Relaxed point defects in Ba2CaBi2 (Cmc21)

Each is one defect in a periodic cell, named by the atoms that it adds and removes. Nearby atoms may have rearranged, and its site needn't be the most stable one. Unless it was free, the lattice is the bulk crystal's, which may come from another functional.

K in place of one Ba atom (Ba19Bi20Ca10K, charge +1), relaxed in r2SCAN+rVV10:
50
Lattice="-2.5845 -9.646 -8.6942 2.5845 -9.646 8.6942 -10.3379 0 8.6942" pbc="T T T"
Ba -2.596 -10.172 -4.249
Ca -5.252 -7.831 -2.921
Bi -2.631 -6.3 -2.146
Bi -5.304 -10.882 -1.811
Ba -2.607 -13.507 -1.641
Ba -2.591 -9.026 0.013
Ba -7.852 -9.036 0.116
K -0.023 -17.861 0.197
Ca -0.007 -11.601 1.195
Ca -5.176 -11.51 1.34
Ca -2.321 -1.751 1.449
Ca -10.633 -11.372 1.469
Bi -7.88 -12.903 1.987
Bi -5.037 -3.303 2.011
Bi -2.599 -13.07 2.101
Bi 0.017 -8.493 2.448
Bi -5.176 -8.45 2.512
Bi -2.661 -18.018 2.646
Bi -10.318 -8.345 2.619
Bi -0.014 -3.504 2.587
Ba -2.603 -5.797 2.912
Ba -7.697 -5.711 2.928
Ba -5.244 -15.368 2.957
Ba 0.004 -15.347 3.049
Ba -2.496 -10.313 4.301
Ba -5.176 -0.67 4.33
Ba -7.787 -10.327 4.351
Ca 0.248 -7.79 5.619
Ca -7.983 -17.481 5.688
Ca -5.131 -7.869 5.683
Ca -10.301 -7.753 5.725
Bi -10.314 -15.588 6.238
Bi -2.472 -6.441 6.439
Bi -5.311 -16.048 6.518
Bi -7.67 -6.239 6.514
Bi -5.03 -10.917 6.777
Bi -10.332 -10.807 6.826
Bi 0.842 -10.803 7.003
Bi -8.672 -1.16 7.037
Ba -7.733 -13.502 7.094
Ba -2.714 -13.714 7.253
Ba -4.973 -4.081 7.291
Ba -10.352 -4.221 7.683
Ba -7.714 -9.022 8.646
Ba -2.462 -9.03 8.757
Ca -5.12 -11.559 9.913
Bi -7.723 -13.153 10.595
Bi -5.138 -8.498 11.175
Ba -7.698 -5.768 11.457
Ba -7.746 -10.458 12.711

K in place of one Ba atom (Ba39Bi40Ca20K, charge -1), relaxed in r2SCAN+rVV10:
100
Lattice="0 0 -17.3884 12.9224 9.646 -8.6942 12.9224 -9.646 -8.6942" pbc="T T T"
Bi 23.222 1.214 -32.219
Ba 20.679 -0.7 -30.411
Ca 18.094 1.856 -29.089
Ca 23.25 1.866 -29.09
Bi 20.667 3.414 -28.276
Bi 18.1 -1.197 -27.894
Bi 23.268 -1.192 -27.886
Ba 15.499 -3.894 -27.524
Ba 18.072 5.766 -27.514
Ba 15.498 0.698 -26.065
Ba 20.678 0.698 -26.054
Ca 12.921 -1.859 -24.746
Ca 18.086 -1.853 -24.746
Ca 23.264 -1.839 -24.735
Bi 10.339 -3.404 -23.951
Bi 15.502 -3.404 -23.951
Bi 20.673 -3.395 -23.958
Bi 12.92 6.21 -23.889
Bi 12.92 1.201 -23.545
Bi 18.084 1.209 -23.549
Bi 23.26 1.215 -23.536
Ba 12.919 -5.835 -23.287
Ba 18.083 -5.752 -23.154
Ba 10.33 3.907 -23.162
Ba 15.508 3.906 -23.162
Ba 10.335 -0.697 -21.724
Ba 15.503 -0.697 -21.723
Ba 20.684 -0.682 -21.721
Ba 12.921 8.989 -21.745
Ca 7.753 1.854 -20.393
Ca 12.921 1.86 -20.395
Ca 18.09 1.853 -20.392
Ca 23.302 1.838 -20.344
Bi 12.923 -6.235 -19.643
Bi 5.163 3.398 -19.613
Bi 10.336 3.408 -19.594
Bi 15.507 3.407 -19.594
Bi 20.681 3.397 -19.61
Bi 7.76 -1.199 -19.203
Bi 12.92 -1.194 -19.199
Bi 18.081 -1.2 -19.203
Bi 23.226 -1.245 -19.24
Ba 10.339 -3.888 -18.828
Ba 15.504 -3.887 -18.828
Ba 7.746 5.758 -18.822
Ba 12.922 5.778 -18.845
Ba 18.095 5.756 -18.819
Ba 12.92 -8.924 -17.363
Ba 5.15 0.692 -17.381
Ba 10.332 0.695 -17.369
Ba 15.508 0.695 -17.369
Ba 20.691 0.689 -17.376
Ca 2.516 -1.796 -16.084
Ca 7.741 -1.85 -16.053
Ca 18.099 -1.85 -16.052
Ca 23.326 -1.792 -16.083
Ca 12.92 -1.844 -16.049
Bi 5.135 -3.375 -15.271
Bi 10.332 -3.389 -15.265
Bi 15.508 -3.389 -15.264
Bi 20.706 -3.373 -15.27
Bi 12.919 6.246 -15.262
Bi 7.751 1.207 -14.851
Bi 12.921 1.211 -14.856
Bi 18.087 1.207 -14.854
Bi 2.624 1.207 -14.829
Ba 12.919 -5.75 -14.457
Ba 7.747 -5.745 -14.468
Ba 18.089 -5.746 -14.469
Ba 10.331 3.902 -14.469
Ba 15.505 3.903 -14.467
Ba 5.155 -0.698 -13.026
Ba 10.337 -0.689 -13.027
Ba 15.502 -0.689 -13.026
Ba 12.919 8.944 -12.987
Ca 2.594 1.863 -11.702
Ca 7.747 1.856 -11.697
Ca 12.921 1.857 -11.705
Bi 12.922 -6.173 -10.944
Bi 5.174 3.414 -10.883
Bi 10.34 3.398 -10.908
Bi 15.503 3.399 -10.908
Bi 2.575 -1.193 -10.498
Bi 7.74 -1.198 -10.504
Bi 12.923 -1.188 -10.504
Ba 10.344 -3.895 -10.134
Ba 7.772 5.764 -10.121
Ba 12.921 5.77 -10.093
K 12.924 -8.913 -8.702
Ba 5.16 0.697 -8.665
Ba 10.341 0.698 -8.676
Ca 7.754 -1.854 -7.356
Ca 2.576 -1.838 -7.345
Bi 5.166 -3.396 -6.567
Bi 7.754 1.209 -6.161
Bi 2.579 1.216 -6.147
Ba 7.756 -5.754 -5.77
Ba 5.156 -0.681 -4.331
Ca 2.541 1.838 -2.958
Bi 2.615 -1.246 -1.85

One interstitial H atom (Ba20Bi20Ca10H, charge -1), loosely relaxed in r2SCAN+rVV10:
51
Lattice="-2.5845 -9.646 -8.6942 2.5845 -9.646 8.6942 -10.3379 0 8.6942" pbc="T T T"
Ba -2.595 -10.182 -4.295
Ca -5.232 -7.808 -3.061
Bi -2.584 -6.431 -2.369
Bi -5.18 -10.841 -1.837
Ba -2.594 -13.51 -1.604
Ba -0.034 -18.639 0.018
Ba -2.586 -9.017 -0.013
Ba -7.754 -8.929 0.013
H -2.591 -4.093 0.313
Ca -5.177 -11.51 1.288
Ca 0.009 -11.507 1.292
Ca -2.601 -2.068 1.331
Ca -10.328 -11.509 1.355
Bi -2.583 -13.047 2.015
Bi -7.735 -13.078 2.102
Bi -5.28 -3.402 2.393
Bi 0.097 -3.35 2.435
Bi -2.62 -18.125 2.486
Bi -5.173 -8.45 2.506
Bi 0.002 -8.462 2.5
Bi -10.311 -8.434 2.502
Ba -2.583 -5.701 2.719
Ba -0.021 -15.416 2.825
Ba -5.151 -15.383 2.913
Ba -7.805 -5.744 2.972
Ba -7.721 -10.378 4.348
Ba -2.59 -10.415 4.373
Ba -5.192 -0.636 4.381
Ca -0.009 -7.773 5.627
Ca -7.747 -17.436 5.712
Ca -10.264 -7.814 5.659
Ca -5.186 -7.772 5.655
Bi -2.596 -6.233 6.393
Bi -10.339 -15.902 6.51
Bi -5.148 -15.843 6.497
Bi -7.775 -6.205 6.548
Bi -10.304 -10.854 6.846
Bi -5.145 -10.862 6.875
Bi -0.016 -10.817 6.874
Bi -7.793 -1.214 6.91
Ba -7.737 -13.528 7.247
Ba -5.178 -3.872 7.18
Ba -2.331 -13.66 7.55
Ba -10.576 -4.019 7.557
Ba -7.723 -8.959 8.715
Ba -2.576 -8.921 8.683
Ca -5.161 -11.5 10.025
Bi -7.761 -13.055 10.781
Bi -5.179 -8.44 11.244
Ba -7.726 -5.773 11.625
Ba -7.741 -10.426 13.097

One interstitial H atom (Ba40Bi40Ca20H, charge +1), relaxed in r2SCAN+rVV10:
101
Lattice="0 0 -17.3884 12.9224 9.646 -8.6942 12.9224 -9.646 -8.6942" pbc="T T T"
Bi 23.265 1.202 -32.242
Ba 20.691 -0.696 -30.408
Ca 18.078 1.834 -29.092
Ca 23.277 1.856 -29.095
Bi 20.659 3.368 -28.307
Bi 18.09 -1.216 -27.896
Bi 23.272 -1.201 -27.897
Ba 15.501 -3.905 -27.484
Ba 18.075 5.736 -27.51
Ba 12.923 -8.952 -26.072
Ba 15.506 0.693 -26.073
Ba 20.685 0.684 -26.065
Ca 18.097 -1.864 -24.753
Ca 12.922 -1.856 -24.74
Ca 23.268 -1.85 -24.745
Bi 20.68 -3.404 -23.957
Bi 12.922 6.224 -23.954
Bi 10.341 -3.388 -23.908
Bi 15.503 -3.387 -23.905
Bi 18.105 1.207 -23.555
Bi 23.263 1.209 -23.552
Bi 12.922 1.173 -23.533
Ba 12.922 -5.765 -23.179
Ba 18.092 -5.757 -23.168
Ba 10.331 3.895 -23.168
Ba 15.511 3.896 -23.168
Ba 10.242 -0.646 -21.752
Ba 15.6 -0.644 -21.751
Ba 20.689 -0.708 -21.72
Ba 12.922 8.928 -21.731
Ca 23.263 1.849 -20.395
Ca 7.728 1.859 -20.394
Ca 12.923 1.895 -20.446
Ca 18.118 1.86 -20.394
Bi 12.924 -6.172 -19.598
Bi 5.162 3.412 -19.59
Bi 10.339 3.373 -19.597
Bi 15.509 3.374 -19.596
Bi 20.686 3.41 -19.59
Bi 12.923 -1.278 -19.266
Bi 7.742 -1.209 -19.195
Bi 18.102 -1.209 -19.196
Bi 23.263 -1.211 -19.202
Ba 10.231 -3.955 -18.787
Ba 15.614 -3.952 -18.79
Ba 7.76 5.753 -18.823
Ba 12.924 5.753 -18.81
Ba 18.088 5.752 -18.821
H 12.924 -0.167 -17.697
Ba 12.923 -8.925 -17.381
Ba 5.149 0.697 -17.371
Ba 20.696 0.696 -17.369
Ba 10.265 0.697 -17.347
Ba 15.582 0.7 -17.343
Ca 23.265 -1.857 -16.05
Ca 2.58 -1.857 -16.05
Ca 7.728 -1.858 -16.039
Ca 12.923 -1.893 -16.001
Ca 18.116 -1.859 -16.04
Bi 10.327 -3.403 -15.268
Bi 15.517 -3.404 -15.269
Bi 12.923 6.234 -15.252
Bi 5.161 -3.414 -15.247
Bi 20.684 -3.413 -15.248
Bi 2.58 1.203 -14.853
Bi 7.744 1.2 -14.853
Bi 12.922 1.173 -14.896
Bi 18.1 1.199 -14.851
Ba 7.751 -5.758 -14.462
Ba 12.921 -5.768 -14.466
Ba 18.09 -5.758 -14.461
Ba 10.33 3.902 -14.477
Ba 15.511 3.902 -14.473
Ba 5.153 -0.697 -13.02
Ba 10.323 -0.716 -13.019
Ba 15.522 -0.718 -13.018
Ba 12.922 8.944 -13.027
Ca 7.768 1.836 -11.706
Ca 12.923 1.834 -11.723
Ca 2.57 1.856 -11.707
Bi 12.924 -6.243 -10.906
Bi 5.189 3.371 -10.919
Bi 10.351 3.39 -10.925
Bi 15.496 3.389 -10.922
Bi 2.574 -1.201 -10.509
Bi 7.754 -1.216 -10.509
Bi 12.923 -1.211 -10.511
Ba 10.346 -3.905 -10.098
Ba 7.773 5.738 -10.123
Ba 12.925 5.749 -10.135
Ba 5.161 0.685 -8.679
Ba 10.338 0.693 -8.686
Ca 2.578 -1.85 -7.357
Ca 7.746 -1.865 -7.365
Bi 5.165 -3.407 -6.567
Bi 2.582 1.208 -6.163
Bi 7.738 1.206 -6.167
Ba 7.751 -5.758 -5.779
Ba 5.155 -0.709 -4.333
Ca 2.584 1.849 -3.007
Bi 2.584 -1.211 -1.813

One interstitial H atom (Ba40Bi40Ca20H, atomic moments summing to 0.5 μB), relaxed in r2SCAN+rVV10:
101
Lattice="0 0 -17.3884 12.9224 9.646 -8.6942 12.9224 -9.646 -8.6942" pbc="T T T"
Bi 23.262 1.21 -32.243
Ba 20.672 -0.694 -30.415
Ca 18.078 1.842 -29.091
Ca 23.266 1.844 -29.091
Bi 20.668 3.379 -28.307
Bi 18.098 -1.216 -27.898
Bi 23.261 -1.209 -27.894
Ba 15.509 -3.901 -27.511
Ba 18.105 5.76 -27.505
Ba 12.923 -8.938 -26.065
Ba 20.673 0.691 -26.064
Ba 15.513 0.686 -26.046
Ca 18.111 -1.864 -24.751
Ca 12.923 -1.862 -24.713
Ca 23.263 -1.852 -24.74
Bi 10.322 -3.409 -23.955
Bi 15.524 -3.408 -23.955
Bi 20.687 -3.408 -23.946
Bi 12.924 6.246 -23.944
Bi 12.922 1.203 -23.569
Bi 18.111 1.205 -23.55
Bi 23.259 1.21 -23.55
Ba 18.102 -5.759 -23.17
Ba 10.338 3.89 -23.173
Ba 15.507 3.891 -23.176
Ba 12.921 -5.739 -23.142
Ba 10.283 -0.689 -21.737
Ba 15.562 -0.691 -21.735
Ba 20.679 -0.701 -21.717
Ba 12.924 8.944 -21.721
Ca 7.759 1.849 -20.386
Ca 12.923 1.832 -20.439
Ca 18.091 1.85 -20.386
Ca 23.262 1.854 -20.397
Bi 12.926 -6.247 -19.59
Bi 5.174 3.403 -19.607
Bi 10.358 3.378 -19.601
Bi 15.491 3.378 -19.604
Bi 20.677 3.403 -19.608
Bi 12.925 -1.368 -19.39
Bi 7.753 -1.206 -19.202
Bi 18.096 -1.207 -19.203
Bi 23.259 -1.198 -19.196
Ba 10.297 -3.926 -18.823
Ba 15.553 -3.926 -18.825
Ba 7.77 5.735 -18.816
Ba 12.925 5.736 -18.816
Ba 18.079 5.734 -18.816
H 12.923 -0.02 -17.515
Ba 12.923 -8.956 -17.368
Ba 5.173 0.698 -17.376
Ba 10.404 0.678 -17.37
Ba 15.445 0.681 -17.368
Ba 20.672 0.7 -17.374
Ca 7.758 -1.843 -16.051
Ca 12.924 -1.8 -16.108
Ca 18.089 -1.843 -16.051
Ca 2.589 -1.85 -16.046
Ca 23.26 -1.85 -16.046
Bi 5.175 -3.401 -15.251
Bi 10.356 -3.379 -15.283
Bi 15.491 -3.38 -15.282
Bi 20.672 -3.399 -15.25
Bi 12.924 6.249 -15.252
Bi 2.586 1.21 -14.855
Bi 7.767 1.206 -14.86
Bi 18.079 1.207 -14.86
Bi 12.923 1.236 -14.758
Ba 7.766 -5.737 -14.473
Ba 12.921 -5.736 -14.485
Ba 18.08 -5.738 -14.472
Ba 10.349 3.896 -14.439
Ba 15.496 3.894 -14.44
Ba 5.172 -0.695 -13.028
Ba 10.359 -0.7 -13.017
Ba 15.492 -0.702 -13.014
Ba 12.924 8.953 -13.02
Ca 2.584 1.843 -11.704
Ca 7.771 1.843 -11.703
Ca 12.925 1.855 -11.611
Bi 12.925 -6.242 -10.92
Bi 5.183 3.379 -10.917
Bi 10.331 3.412 -10.863
Bi 15.52 3.412 -10.863
Bi 2.586 -1.21 -10.507
Bi 7.75 -1.215 -10.51
Bi 12.924 -1.227 -10.482
Ba 10.342 -3.903 -10.122
Ba 7.745 5.759 -10.117
Ba 12.924 5.769 -10.114
Ba 5.172 0.69 -8.676
Ba 10.336 0.687 -8.657
Ca 2.585 -1.852 -7.352
Ca 7.737 -1.863 -7.363
Bi 5.161 -3.408 -6.557
Bi 2.586 1.21 -6.161
Bi 7.736 1.205 -6.162
Ba 7.742 -5.76 -5.781
Ba 5.17 -0.702 -4.329
Ca 2.587 1.855 -3.008
Bi 2.59 -1.197 -1.808

One Bi vacancy (Ba20Bi19Ca10, charge +3), relaxed in r2SCAN+rVV10:
49
Lattice="-2.5845 -9.646 -8.6942 2.5845 -9.646 8.6942 -10.3379 0 8.6942" pbc="T T T"
Ba -2.579 -10.519 -4.412
Ca -5.226 -7.862 -3.108
Bi -5.139 -10.769 -1.808
Ba -2.63 -13.5 -1.434
Ba -7.726 -8.904 0.032
Ba -2.581 -9.145 0.209
Ca -2.603 -1.939 1.303
Ca -10.266 -11.547 1.376
Ca -5.236 -11.524 1.381
Ca 0.072 -11.46 1.402
Ba -0.014 -15.498 1.954
Bi 0.017 -3.482 1.995
Bi -2.566 -12.967 2.091
Bi -5.194 -3.428 2.078
Bi -7.75 -13.113 2.246
Bi -2.519 -18.132 2.53
Bi -10.384 -8.463 2.509
Bi -5.171 -8.431 2.55
Bi -0.005 -8.392 2.612
Ba -5.124 -15.399 2.871
Ba -7.749 -5.75 2.864
Ba -2.591 -5.722 3.068
Ba -5.191 -0.762 4.349
Ba -7.72 -10.333 4.372
Ba -2.589 -10.314 4.397
Ca -10.278 -7.839 5.561
Ca -5.188 -7.753 5.705
Ca -7.719 -17.409 5.751
Ca 0.012 -7.809 5.805
Bi -7.821 -6.211 6.421
Bi -5.08 -15.856 6.473
Bi -2.586 -6.24 6.578
Bi -10.319 -15.894 6.759
Bi -0.017 -10.957 6.847
Bi -5.21 -10.766 6.941
Bi -10.385 -10.733 6.897
Bi -7.677 -1.203 6.892
Ba -7.708 -13.458 7.22
Ba -10.13 -3.734 7.168
Ba -2.794 -13.33 7.252
Ba -5.163 -3.927 7.354
Ba -10.325 -18.866 8.673
Ba -2.609 -8.953 8.768
Ba -7.769 -8.812 8.755
Ca -5.219 -11.458 10.097
Bi -7.757 -13.097 10.862
Bi -5.177 -8.407 11.292
Ba -7.762 -5.735 11.814
Ba -7.745 -10.333 13.042

One Bi vacancy (Ba20Bi19Ca10, charge +1), relaxed in r2SCAN+rVV10:
49
Lattice="-2.5845 -9.646 -8.6942 2.5845 -9.646 8.6942 -10.3379 0 8.6942" pbc="T T T"
Ba -2.568 -10.458 -4.358
Ca -4.928 -7.727 -3.057
Bi -5.145 -10.806 -1.803
Ba -2.594 -13.509 -1.391
Ba -7.709 -8.958 0.001
Ba -2.572 -8.947 0.042
Ca -10.285 -11.542 1.338
Ca -2.602 -1.902 1.32
Ca -5.183 -11.505 1.369
Ca 0.018 -11.474 1.356
Bi 0.011 -3.453 2.045
Bi -2.571 -13.032 2.149
Bi -5.186 -3.403 2.125
Bi -7.737 -13.069 2.221
Ba 0.004 -15.489 2.379
Bi -2.556 -18.135 2.521
Bi -10.345 -8.478 2.502
Bi -5.158 -8.424 2.536
Bi -0.007 -8.407 2.586
Ba -5.141 -15.421 2.896
Ba -7.77 -5.76 2.862
Ba -2.593 -5.723 3.023
Ba -7.795 -10.265 4.392
Ba -2.589 -10.32 4.372
Ba -5.123 -0.663 4.391
Ca -10.565 -7.721 5.621
Ca -7.737 -17.431 5.741
Ca -5.185 -7.763 5.694
Ca 0.013 -7.806 5.775
Bi -5.058 -15.953 6.433
Bi -7.859 -6.271 6.395
Bi -2.588 -6.243 6.548
Bi -10.323 -15.904 6.692
Bi -0.016 -10.922 6.857
Bi -10.362 -10.793 6.893
Bi -5.191 -10.803 6.907
Bi -7.715 -1.242 6.862
Ba -7.696 -13.5 7.212
Ba -10.291 -3.87 7.203
Ba -2.665 -13.474 7.266
Ba -5.18 -3.925 7.311
Ba -10.326 -18.791 8.687
Ba -7.789 -8.876 8.715
Ba -2.598 -8.96 8.752
Ca -5.191 -11.459 10.077
Bi -7.755 -13.064 10.815
Bi -5.187 -8.412 11.269
Ba -7.749 -5.733 11.768
Ba -7.753 -10.351 13.046

One Bi vacancy (Ba20Bi19Ca10, charge -1), relaxed in r2SCAN+rVV10:
49
Lattice="-2.5845 -9.646 -8.6942 2.5845 -9.646 8.6942 -10.3379 0 8.6942" pbc="T T T"
Ba -2.548 -10.445 -4.353
Ca -4.838 -7.715 -2.981
Bi -5.148 -10.829 -1.805
Ba -2.598 -13.533 -1.377
Ba -7.694 -8.954 -0.003
Ba -2.578 -8.889 -0.033
Ca -10.311 -11.505 1.33
Ca -5.161 -11.492 1.36
Ca -0.005 -11.498 1.362
Ca -2.588 -1.863 1.353
Bi 0.007 -3.461 2.034
Bi -7.739 -13.055 2.156
Bi -2.575 -13.059 2.167
Bi -5.177 -3.372 2.186
Bi -2.568 -18.096 2.549
Bi -10.329 -8.453 2.516
Bi -5.17 -8.44 2.566
Bi -0.01 -8.433 2.564
Ba -0.009 -15.475 2.773
Ba -5.138 -15.413 2.917
Ba -7.768 -5.784 2.888
Ba -2.601 -5.76 2.931
Ba -7.796 -10.298 4.378
Ba -2.603 -10.327 4.374
Ba -5.097 -0.605 4.41
Ca -7.723 -17.414 5.699
Ca -10.624 -7.762 5.672
Ca -5.199 -7.787 5.725
Ca -0.016 -7.789 5.722
Bi -5.049 -15.942 6.442
Bi -7.878 -6.291 6.433
Bi -10.338 -15.904 6.53
Bi -2.609 -6.232 6.511
Bi -0.021 -10.873 6.878
Bi -10.337 -10.846 6.892
Bi -5.196 -10.842 6.914
Bi -7.74 -1.206 6.861
Ba -10.335 -3.882 7.198
Ba -7.729 -13.549 7.264
Ba -2.623 -13.505 7.311
Ba -5.192 -3.894 7.256
Ba -10.329 -18.649 8.719
Ba -2.573 -8.952 8.745
Ba -7.794 -8.943 8.706
Ca -5.186 -11.474 10.094
Bi -7.758 -13.066 10.87
Bi -5.185 -8.418 11.234
Ba -7.744 -5.753 11.628
Ba -7.756 -10.298 13.053

One Bi vacancy (Ba20Bi19Ca10, atomic moments summing to 0.2 μB), relaxed in r2SCAN+rVV10:
49
Lattice="-2.5845 -9.646 -8.6942 2.5845 -9.646 8.6942 -10.3379 0 8.6942" pbc="T T T"
Ba -2.574 -10.487 -4.35
Ca -4.835 -7.713 -2.991
Bi -5.135 -10.824 -1.788
Ba -2.586 -13.536 -1.363
Ba -7.7 -8.954 0.01
Ba -2.585 -8.863 -0.001
Ca -10.314 -11.512 1.32
Ca -2.588 -1.879 1.339
Ca -5.153 -11.5 1.367
Ca -0.017 -11.488 1.36
Bi 0.012 -3.456 2.033
Bi -2.573 -13.066 2.187
Bi -7.74 -13.05 2.159
Bi -5.188 -3.368 2.195
Bi -2.547 -18.097 2.538
Bi -10.349 -8.457 2.508
Bi -5.168 -8.445 2.561
Bi -0.025 -8.426 2.555
Ba 0.012 -15.468 2.718
Ba -5.142 -15.419 2.912
Ba -7.772 -5.77 2.903
Ba -2.607 -5.753 2.904
Ba -7.798 -10.29 4.389
Ba -2.607 -10.329 4.373
Ba -5.098 -0.604 4.397
Ca -7.725 -17.417 5.708
Ca -10.62 -7.751 5.655
Ca -5.201 -7.786 5.714
Ca -0.009 -7.784 5.715
Bi -5.038 -15.953 6.438
Bi -7.883 -6.288 6.435
Bi -10.329 -15.897 6.547
Bi -2.604 -6.237 6.506
Bi -0.012 -10.872 6.877
Bi -10.366 -10.835 6.904
Bi -5.17 -10.847 6.917
Bi -7.762 -1.21 6.862
Ba -10.358 -3.879 7.208
Ba -7.697 -13.536 7.264
Ba -2.578 -13.529 7.332
Ba -5.201 -3.906 7.255
Ba -10.325 -18.674 8.703
Ba -2.592 -8.955 8.734
Ba -7.794 -8.931 8.711
Ca -5.184 -11.468 10.092
Bi -7.765 -13.052 10.855
Bi -5.182 -8.41 11.242
Ba -7.752 -5.741 11.647
Ba -7.746 -10.317 13.07

One Bi vacancy (Ba20Bi19Ca10, charge +2, atomic moments summing to 0.2 μB), relaxed in r2SCAN+rVV10:
49
Lattice="-2.5845 -9.646 -8.6942 2.5845 -9.646 8.6942 -10.3379 0 8.6942" pbc="T T T"
Ba -2.573 -10.489 -4.38
Ca -5.06 -7.8 -3.074
Bi -5.141 -10.792 -1.806
Ba -2.616 -13.485 -1.419
Ba -7.712 -8.934 0.017
Ba -2.584 -9.008 0.09
Ca -2.605 -1.92 1.316
Ca -10.27 -11.545 1.363
Ca -5.203 -11.51 1.374
Ca 0.043 -11.46 1.373
Bi 0.015 -3.467 2.027
Ba -0.003 -15.512 2.083
Bi -2.565 -13.002 2.119
Bi -5.193 -3.415 2.101
Bi -7.739 -13.09 2.242
Bi -2.542 -18.134 2.528
Bi -10.37 -8.469 2.507
Bi -5.154 -8.421 2.536
Bi 0.002 -8.394 2.599
Ba -5.129 -15.417 2.885
Ba -7.766 -5.758 2.857
Ba -2.596 -5.721 3.06
Ba -7.756 -10.291 4.387
Ba -2.596 -10.314 4.385
Ba -5.154 -0.711 4.375
Ca -10.446 -7.78 5.598
Ca -5.182 -7.758 5.696
Ca -7.73 -17.424 5.754
Ca 0.012 -7.811 5.798
Bi -5.063 -15.913 6.448
Bi -7.848 -6.253 6.398
Bi -2.585 -6.241 6.572
Bi -10.323 -15.906 6.756
Bi -0.02 -10.946 6.852
Bi -10.368 -10.765 6.893
Bi -5.188 -10.786 6.92
Bi -7.708 -1.237 6.876
Ba -7.696 -13.469 7.205
Ba -10.197 -3.797 7.192
Ba -2.745 -13.391 7.26
Ba -5.171 -3.927 7.337
Ba -10.32 -18.848 8.689
Ba -7.782 -8.843 8.743
Ba -2.602 -8.959 8.764
Ca -5.208 -11.456 10.086
Bi -7.761 -13.08 10.833
Bi -5.192 -8.407 11.285
Ba -7.751 -5.734 11.806
Ba -7.749 -10.345 13.042

One interstitial Ca atom (Ba20Bi20Ca11, charge +2), relaxed in r2SCAN+rVV10:
51
Lattice="-2.5845 -9.646 -8.6942 2.5845 -9.646 8.6942 -10.3379 0 8.6942" pbc="T T T"
Ba -2.489 -10.191 -4.318
Ca -5.17 -7.783 -2.908
Bi -5.216 -10.966 -1.89
Bi -2.591 -6.299 -1.919
Ba -2.427 -13.623 -1.32
Ba -0.034 -18.426 0.026
Ba -2.565 -9.337 -0.03
Ba -7.813 -9.004 0.057
Ca -2.625 -1.673 1.237
Ca -5.225 -11.623 1.322
Ca 0.093 -11.569 1.352
Ca -10.45 -11.467 1.426
Ba -2.606 -6.118 1.95
Bi -2.562 -13.055 2.154
Bi -7.844 -13.046 2.17
Bi -5.046 -3.399 2.321
Bi -0.172 -3.396 2.277
Bi -5.197 -8.563 2.432
Bi 0.023 -8.513 2.415
Bi -2.6 -18.003 2.601
Bi -10.361 -8.383 2.588
Ba -7.739 -5.775 2.909
Ba -5.187 -15.332 3.082
Ba 0.035 -15.331 3.141
Ba -2.574 -10.334 4.33
Ba -7.745 -10.356 4.401
Ba -5.294 -0.504 4.397
Ca -2.608 -3.486 4.472
Ca -5.172 -7.72 5.526
Ca -0.023 -7.699 5.497
Ca -7.761 -17.393 5.706
Ca -10.329 -7.797 5.802
Bi -2.607 -6.09 6.192
Bi -10.338 -15.873 6.377
Bi -7.767 -6.244 6.483
Bi -5.153 -15.894 6.592
Bi -0.033 -10.726 6.84
Bi -10.291 -10.924 6.857
Bi -5.102 -10.777 6.893
Bi -7.82 -1.156 6.954
Ba -10.345 -3.818 7.24
Ba -7.715 -13.545 7.296
Ba -2.599 -13.457 7.281
Ba -5.366 -3.902 7.375
Ba -2.592 -8.67 8.628
Ba -7.686 -8.971 8.69
Ca -5.079 -11.47 10.06
Bi -7.662 -13.057 10.882
Bi -5.157 -8.385 11.211
Ba -7.801 -5.768 11.547
Ba -7.735 -10.29 13.059

One Ca vacancy (Ba20Bi20Ca9, atomic moments summing to 1.3 μB), relaxed in r2SCAN+rVV10:
49
Lattice="-2.5845 -9.646 -8.6942 2.5845 -9.646 8.6942 -10.3379 0 8.6942" pbc="T T T"
Ba -2.661 -10.304 -4.356
Ca -5.151 -7.79 -2.975
Bi -2.576 -6.285 -2.137
Bi -5.166 -10.856 -1.816
Ba -2.548 -13.543 -1.434
Ba -0.012 -18.602 0.013
Ba -7.731 -8.93 0.005
Ba -2.431 -9.135 0.089
Ca -10.328 -11.491 1.342
Ca -5.169 -11.488 1.332
Ca -2.595 -1.842 1.336
Bi -7.74 -13.052 2.133
Bi -2.488 -12.963 2.082
Bi 0 -3.371 2.125
Bi -5.171 -3.399 2.158
Bi -2.585 -18.05 2.531
Bi -5.149 -8.426 2.528
Bi -10.332 -8.445 2.551
Bi -0.02 -8.321 2.581
Ba -5.172 -15.423 2.882
Ba 0.02 -15.309 2.939
Ba -2.585 -5.739 2.922
Ba -7.753 -5.737 2.996
Ba -7.658 -10.311 4.348
Ba -2.498 -10.312 4.341
Ba -5.186 -0.672 4.372
Ca -7.781 -17.451 5.652
Ca -10.339 -7.77 5.688
Ca -5.152 -7.81 5.737
Ca -0.008 -7.754 5.717
Bi -5.184 -15.898 6.435
Bi -10.33 -15.894 6.491
Bi -2.586 -6.209 6.54
Bi -7.75 -6.325 6.581
Bi -10.334 -10.904 6.658
Bi -5.152 -10.884 6.857
Bi -0.009 -10.852 6.888
Bi -7.782 -1.201 6.864
Ba -7.762 -13.562 7.262
Ba -2.585 -13.555 7.281
Ba -10.323 -3.906 7.275
Ba -5.193 -3.897 7.264
Ba -2.611 -8.96 8.719
Ba -7.914 -9.197 8.809
Ca -5.165 -11.514 10.026
Bi -7.817 -12.99 10.752
Bi -5.2 -8.445 11.193
Ba -7.766 -5.755 11.576
Ba -7.883 -10.345 12.993
